Relaxed structures: P63/mmc PtSb(10-10) on Fm-3m TaN(100)

5 cells of PtSb(10-10) on 12 of TaN(100), with [1-21-3] along [01-3]; the film is strained by +0.6% and +0.1% in the plane and −0.3% along its normal. The learned potential PET-MAD placed the film on the substrate, for up to three pairs of terminations. DFT then relaxed up to 6 Å on each side of the interface, with the rest of the substrate held and the rest of the film rigid, and the same atoms of each slab alone.

The interface (72 N, 40 Pt, 40 Sb and 72 Ta atoms), relaxed in r2SCAN+rVV10:
224
Lattice="3.1032 6.2063 0 -15.5158 6.2063 0 0 0 40.32" pbc="T T F"
N -6.484 3.003 6.775
N -3.381 3.003 6.775
N -0.277 3.003 6.775
N -12.69 6.106 6.775
N -9.587 6.106 6.775
N -6.484 6.106 6.775
N -3.381 6.106 6.775
N -0.277 6.106 6.775
N 2.826 6.106 6.775
N -12.69 9.209 6.775
N -9.587 9.209 6.775
N -6.484 9.209 6.775
Ta -1.831 1.448 7.136
Ta -11.14 4.551 7.136
Ta -8.037 4.551 7.136
Ta -4.934 4.551 7.136
Ta -1.831 4.551 7.136
Ta 1.272 4.551 7.136
Ta -14.243 7.654 7.136
Ta -11.14 7.654 7.136
Ta -8.037 7.654 7.136
Ta -4.934 7.654 7.136
Ta -1.831 7.654 7.136
Ta -11.14 10.757 7.136
Ta -6.444 3.025 9.061
Ta -3.341 3.025 9.061
Ta -0.238 3.025 9.061
Ta -12.65 6.128 9.061
Ta -9.547 6.128 9.061
Ta -6.444 6.128 9.061
Ta -3.341 6.128 9.061
Ta -0.238 6.128 9.061
Ta 2.865 6.128 9.061
Ta -12.65 9.231 9.061
Ta -9.547 9.231 9.061
Ta -6.444 9.231 9.061
N -1.789 1.476 9.312
N -11.098 4.58 9.312
N -7.995 4.58 9.312
N -4.892 4.58 9.312
N -1.789 4.58 9.312
N 1.314 4.58 9.312
N -14.201 7.683 9.312
N -11.098 7.683 9.312
N -7.995 7.683 9.312
N -4.892 7.683 9.312
N -1.789 7.683 9.312
N -11.098 10.786 9.312
N -6.507 3.011 11.316
N -3.404 3.011 11.316
N -0.301 3.011 11.316
N -12.713 6.114 11.316
N -9.61 6.114 11.316
N -6.507 6.114 11.316
N -3.404 6.114 11.316
N -0.301 6.114 11.316
N 2.802 6.114 11.316
N -12.713 9.217 11.316
N -9.61 9.217 11.316
N -6.507 9.217 11.316
Ta -1.844 1.462 11.527
Ta -11.154 4.565 11.527
Ta -8.05 4.565 11.527
Ta -4.947 4.565 11.527
Ta -1.844 4.565 11.527
Ta 1.259 4.565 11.527
Ta -14.257 7.668 11.527
Ta -11.154 7.668 11.527
Ta -8.05 7.668 11.527
Ta -4.947 7.668 11.527
Ta -1.844 7.668 11.527
Ta -11.154 10.771 11.527
Ta -6.22 3.234 13.485
Ta -3.104 3.214 13.528
Ta -0.05 3.236 13.515
Ta -12.432 6.292 13.511
Ta -9.307 6.316 13.506
Ta -6.212 6.33 13.505
Ta -3.115 6.308 13.524
Ta -0.02 6.348 13.508
Ta -12.396 9.444 13.5
Ta -9.321 9.449 13.511
Ta -6.213 9.422 13.529
Ta 0 0.075 13.55
N -13.989 7.893 13.71
N -1.556 1.648 13.813
N -10.864 4.763 13.794
N -7.767 4.771 13.796
N -4.675 4.763 13.787
N -1.57 4.783 13.814
N 1.52 4.759 13.778
N -10.887 7.857 13.79
N -7.786 7.875 13.796
N -4.671 7.871 13.783
N -1.584 7.875 13.813
N -10.872 10.955 13.878
N -6.34 3.124 15.665
N -12.479 6.304 15.741
N -0.101 0.049 15.82
N -0.035 3.105 15.815
N -3.198 3.247 15.808
N -9.37 6.167 15.778
N -6.229 6.273 15.759
N -0.137 6.357 15.75
N -12.487 9.33 15.818
N -9.311 9.372 15.775
N -6.261 9.369 15.779
N -3.225 6.215 15.866
Ta -14.032 7.701 15.864
Ta -1.691 1.665 16.039
Ta -4.862 4.634 16.017
Ta -11.027 4.747 16.024
Ta -7.808 4.652 16.01
Ta -1.563 4.705 16.013
Ta 1.37 4.728 15.973
Ta -7.819 7.723 16.027
Ta -10.797 7.79 16.02
Ta -4.704 7.847 16.015
Ta -1.707 7.873 16.057
Ta -10.94 10.871 16.106
N -14.059 7.863 17.917
Ta -6.249 3.227 18.029
Ta -12.452 6.184 18.035
Ta -2.987 6.246 18.049
Ta 0.086 6.258 18.031
Ta -12.461 9.458 18.017
N -10.739 4.656 18.097
N -4.659 4.806 18.1
Ta -9.179 6.33 18.05
Ta -6.365 6.381 18.051
N -4.789 7.917 18.13
N -7.723 8.105 18.079
N -1.519 1.496 18.246
Ta -3.225 3.036 18.151
Ta -0.289 3.151 18.196
N -7.869 4.62 18.187
N -1.66 4.694 18.239
N 1.526 4.699 18.156
N -10.984 7.749 18.22
Ta -9.488 9.302 18.177
Ta -15.353 6.167 18.319
N -1.595 7.767 18.286
N -10.868 10.831 18.394
Ta -6.26 9.431 18.805
Sb -7.68 6.89 20.615
Sb -5.503 3.383 20.721
Sb -13.36 8.881 20.659
Sb -12.572 5.425 20.755
Sb -0.291 5.926 20.803
Pt -14.906 6.682 20.826
Pt -0.388 3.192 20.885
Pt -9.335 9.075 21.159
Pt -6.652 9.334 21.204
Pt -3.036 2.55 21.352
Pt -5.168 5.894 21.712
Pt -2.492 7.105 21.804
Pt -7.657 4.617 22.01
Pt 1.909 4.978 22.019
Pt -11.545 7.472 22.042
Sb -1.103 1.291 22.833
Sb -2.978 4.729 22.81
Sb -4.68 8.301 22.846
Sb -11.377 9.977 22.894
Sb -9.709 5.91 23.005
Sb -8.079 9.135 23.888
Sb -1.263 7.883 24.046
Sb 0.557 4.15 24.109
Sb -6.259 5.391 24.149
Sb -13.057 6.692 24.113
Pt 0.263 1.683 25.238
Pt -1.623 5.376 25.176
Pt -8.455 6.76 25.232
Pt -6.551 2.883 25.273
Pt -4.107 4.168 25.259
Pt -10.892 5.334 25.325
Pt 0.864 6.647 25.284
Pt -5.943 7.874 25.26
Pt -12.747 9.123 25.293
Pt -10.24 10.34 25.274
Sb -1.908 2.913 26.443
Sb -8.735 4.154 26.443
Sb -3.77 6.637 26.443
Sb -10.597 7.878 26.443
Sb -12.459 11.602 26.443
Sb -5.322 3.535 27.647
Sb -0.357 6.017 27.647
Sb -7.184 7.258 27.647
Sb -14.011 8.5 27.647
Sb -9.046 10.982 27.647
Pt -3.155 2.292 28.824
Pt -0.664 3.535 28.826
Pt -7.491 4.777 28.826
Pt 1.81 4.775 28.824
Pt -14.318 6.018 28.826
Pt -5.017 6.016 28.824
Pt -11.844 7.257 28.824
Pt -2.526 7.259 28.826
Pt -9.353 8.5 28.826
Pt -6.879 9.74 28.824
Sb -0.981 1.049 29.981
Sb -2.842 4.773 29.981
Sb -9.669 6.014 29.981
Sb -4.704 8.496 29.981
Sb -11.531 9.738 29.981
Sb 0.572 4.155 31.268
Sb -6.255 5.396 31.268
Sb -13.082 6.638 31.268
Sb -1.29 7.879 31.268
Sb -8.117 9.12 31.268
Pt 0.249 1.665 32.299
Pt -6.578 2.907 32.299
Pt -4.076 4.16 32.301
Pt -10.903 5.401 32.301
Pt -1.613 5.389 32.299
Pt -8.44 6.63 32.299
Pt 0.889 6.642 32.301
Pt -5.938 7.883 32.301
Pt -12.764 9.125 32.301
Pt -10.301 10.354 32.299
Sb -1.913 2.913 33.51
Sb -8.739 4.154 33.51
Sb -3.775 6.637 33.51
Sb -10.601 7.878 33.51
Sb -12.463 11.602 33.51

The slab of Fm-3m TaN(100) alone (72 N and 72 Ta atoms), relaxed in r2SCAN+rVV10:
144
Lattice="3.1032 6.2063 0 -15.5158 6.2063 0 0 0 25.6" pbc="T T F"
N -6.484 3.003 7.036
N -3.381 3.003 7.036
N -0.277 3.003 7.036
N -12.69 6.106 7.036
N -9.587 6.106 7.036
N -6.484 6.106 7.036
N -3.381 6.106 7.036
N -0.277 6.106 7.036
N 2.826 6.106 7.036
N -12.69 9.209 7.036
N -9.587 9.209 7.036
N -6.484 9.209 7.036
Ta -1.831 1.448 7.397
Ta -11.14 4.551 7.397
Ta -8.037 4.551 7.397
Ta -4.934 4.551 7.397
Ta -1.831 4.551 7.397
Ta 1.272 4.551 7.397
Ta -14.243 7.654 7.397
Ta -11.14 7.654 7.397
Ta -8.037 7.654 7.397
Ta -4.934 7.654 7.397
Ta -1.831 7.654 7.397
Ta -11.14 10.757 7.397
Ta -6.444 3.025 9.323
Ta -3.341 3.025 9.323
Ta -0.238 3.025 9.323
Ta -12.65 6.128 9.323
Ta -9.547 6.128 9.323
Ta -6.444 6.128 9.323
Ta -3.341 6.128 9.323
Ta -0.238 6.128 9.323
Ta 2.865 6.128 9.323
Ta -12.65 9.231 9.323
Ta -9.547 9.231 9.323
Ta -6.444 9.231 9.323
N -1.789 1.476 9.574
N -11.098 4.58 9.574
N -7.995 4.58 9.574
N -4.892 4.58 9.574
N -1.789 4.58 9.574
N 1.314 4.58 9.574
N -14.201 7.683 9.574
N -11.098 7.683 9.574
N -7.995 7.683 9.574
N -4.892 7.683 9.574
N -1.789 7.683 9.574
N -11.098 10.786 9.574
N -6.507 3.011 11.578
N -3.404 3.011 11.578
N -0.301 3.011 11.578
N -12.713 6.114 11.578
N -9.61 6.114 11.578
N -6.507 6.114 11.578
N -3.404 6.114 11.578
N -0.301 6.114 11.578
N 2.802 6.114 11.578
N -12.713 9.217 11.578
N -9.61 9.217 11.578
N -6.507 9.217 11.578
Ta -1.844 1.462 11.789
Ta -11.154 4.565 11.789
Ta -8.05 4.565 11.789
Ta -4.947 4.565 11.789
Ta -1.844 4.565 11.789
Ta 1.259 4.565 11.789
Ta -14.257 7.668 11.789
Ta -11.154 7.668 11.789
Ta -8.05 7.668 11.789
Ta -4.947 7.668 11.789
Ta -1.844 7.668 11.789
Ta -11.154 10.771 11.789
Ta -6.111 3.036 13.752
Ta -3.011 3.04 13.752
Ta 0.097 3.035 13.752
Ta -12.316 6.139 13.752
Ta -9.214 6.139 13.752
Ta -6.115 6.144 13.752
Ta -3.006 6.138 13.752
Ta 0.096 6.139 13.752
Ta -12.317 9.242 13.752
Ta -9.218 9.247 13.752
Ta -6.109 9.242 13.752
Ta -12.321 12.349 13.752
N -1.477 1.484 14.08
N -10.784 4.583 14.081
N -7.681 4.584 14.081
N -4.58 4.587 14.08
N -1.474 4.583 14.082
N 1.629 4.583 14.081
N -13.887 7.686 14.081
N -10.784 7.687 14.081
N -7.684 7.69 14.08
N -4.577 7.686 14.082
N -1.474 7.687 14.081
N -10.787 10.793 14.08
N -6.211 3.018 16.033
N -3.112 3.022 16.033
N -0.004 3.017 16.033
N -12.416 6.12 16.033
N -9.314 6.121 16.033
N -6.215 6.125 16.033
N -3.107 6.12 16.033
N -0.005 6.121 16.033
N -12.417 9.224 16.033
N -9.318 9.228 16.033
N -6.21 9.223 16.033
N -12.421 12.331 16.033
Ta -1.566 1.474 16.279
Ta -10.871 4.572 16.279
Ta -7.768 4.573 16.279
Ta -4.669 4.577 16.279
Ta -1.561 4.572 16.279
Ta 1.541 4.573 16.279
Ta -13.974 7.675 16.279
Ta -10.871 7.676 16.279
Ta -7.772 7.68 16.279
Ta -4.665 7.676 16.279
Ta -1.562 7.677 16.279
Ta -10.875 10.783 16.279
Ta -3.048 3.049 18.207
Ta -6.151 3.05 18.207
Ta 0.056 3.051 18.207
Ta -12.357 6.155 18.207
Ta -9.254 6.154 18.207
Ta -6.151 6.152 18.206
Ta -3.047 6.154 18.207
Ta 0.055 6.153 18.207
Ta -12.357 9.257 18.207
Ta -9.254 9.256 18.207
Ta -6.151 9.258 18.207
Ta -12.357 12.359 18.207
N -1.504 1.496 18.615
N -10.815 4.601 18.615
N -7.712 4.601 18.616
N -4.607 4.599 18.615
N -1.506 4.6 18.616
N 1.598 4.6 18.617
N -13.919 7.704 18.616
N -10.815 7.704 18.616
N -7.711 7.703 18.615
N -4.609 7.703 18.616
N -1.505 7.703 18.616
N -10.814 10.806 18.615

The strained slab of P63/mmc PtSb(10-10) alone (40 Pt and 40 Sb atoms), relaxed in r2SCAN+rVV10:
80
Lattice="3.1032 6.2063 0 -15.5158 6.2063 0 0 0 26.88" pbc="T T F"
Sb -5.326 3.599 7.001
Sb -0.363 6.081 7.001
Sb -7.189 7.323 7.001
Sb -14.015 8.564 7
Sb -9.051 11.047 7
Pt -3.158 2.334 8.207
Pt -0.668 3.623 8.207
Pt 1.807 4.817 8.207
Pt -7.495 4.865 8.207
Pt -14.322 6.105 8.207
Pt -5.02 6.058 8.207
Pt -11.847 7.3 8.207
Pt -2.53 7.347 8.207
Pt -9.357 8.588 8.207
Pt -6.882 9.782 8.207
Sb -0.982 1.117 9.213
Sb -2.844 4.841 9.213
Sb -9.671 6.082 9.213
Sb -4.706 8.565 9.213
Sb -11.533 9.806 9.213
Sb 0.57 4.219 10.52
Sb -6.257 5.461 10.52
Sb -13.084 6.702 10.52
Sb -1.292 7.943 10.52
Sb -8.119 9.184 10.52
Pt 0.259 1.732 11.678
Pt -6.568 2.973 11.678
Pt -4.083 4.226 11.677
Pt -10.91 5.467 11.677
Pt -1.602 5.456 11.678
Pt -8.43 6.697 11.678
Pt 0.882 6.708 11.677
Pt -5.945 7.95 11.677
Pt -12.772 9.191 11.677
Pt -10.291 10.42 11.678
Sb -1.912 2.979 12.839
Sb -8.739 4.22 12.839
Sb -3.774 6.703 12.839
Sb -10.601 7.944 12.839
Sb -12.462 11.668 12.839
Sb -5.325 3.601 14.043
Sb -0.36 6.083 14.043
Sb -7.187 7.324 14.043
Sb -14.014 8.566 14.043
Sb -9.049 11.048 14.043
Pt -3.158 2.358 15.221
Pt -0.668 3.601 15.223
Pt -7.495 4.842 15.223
Pt 1.807 4.84 15.221
Pt -14.321 6.084 15.223
Pt -5.02 6.082 15.221
Pt -11.847 7.323 15.221
Pt -2.529 7.325 15.223
Pt -9.357 8.566 15.223
Pt -6.882 9.805 15.221
Sb -0.984 1.115 16.378
Sb -2.846 4.838 16.378
Sb -9.673 6.08 16.378
Sb -4.708 8.562 16.378
Sb -11.535 9.803 16.378
Sb 0.569 4.221 17.665
Sb -6.258 5.462 17.665
Sb -13.085 6.704 17.665
Sb -1.293 7.945 17.665
Sb -8.12 9.186 17.665
Pt 0.246 1.731 18.696
Pt -6.581 2.972 18.696
Pt -4.079 4.225 18.697
Pt -10.906 5.467 18.697
Pt -1.616 5.455 18.696
Pt -8.443 6.696 18.696
Pt 0.886 6.708 18.697
Pt -5.941 7.949 18.697
Pt -12.768 9.19 18.697
Pt -10.305 10.42 18.696
Sb -1.916 2.979 19.907
Sb -8.743 4.22 19.907
Sb -3.778 6.703 19.907
Sb -10.605 7.944 19.907
Sb -12.467 11.668 19.907
